Relaxed crystal structures

CuS (P6522), relaxed in PBE:
{"group": "P6_522", "cell": {"a": 3.627, "c": 16.614}, "sites": [["Cu", "6a", 0.2504, 0, 0], ["S", "6b", 0.8288, 0.6576, 0.75]]}

CuS (Pa-3), no spin, relaxed in PBE:
{"group": "Pa-3", "cell": {"a": 6.377}, "sites": [["Cu", "8c", 0.1203, 0.1203, 0.1203], ["S", "8c", 0.3997, 0.3997, 0.3997]]}

CuS (C2/c), relaxed in PBE:
{"group": "C2/c", "cell": {"a": 4.972, "b": 4.943, "c": 5.939, "beta": 100.12}, "sites": [["Cu", "4c", 0.25, 0.25, 0], ["S", "4e", 0, 0.0427, 0.25]]}

CuS (I41/acd), no spin, relaxed in PBE:
{"group": "I4_1/acd", "origin": 2, "cell": {"a": 7.348, "c": 9.363}, "sites": [["Cu", "16c", 0, 0, 0], ["S", "16e", 0.065, 0, 0.25]]}

CuS (P4/nmm), relaxed in PBE:
{"group": "P4/nmm", "origin": 2, "cell": {"a": 3.811, "c": 5.182}, "sites": [["Cu", "2a", 0.75, 0.25, 0], ["S", "2c", 0.25, 0.25, 0.2511]]}

CuTe (Pmmn), no spin, relaxed in PBE:
{"group": "Pmmn", "origin": 2, "cell": {"a": 3.268, "b": 4.017, "c": 7.771}, "sites": [["Cu", "2b", 0.25, 0.75, 0.4666], ["Te", "2a", 0.25, 0.25, 0.2518]]}
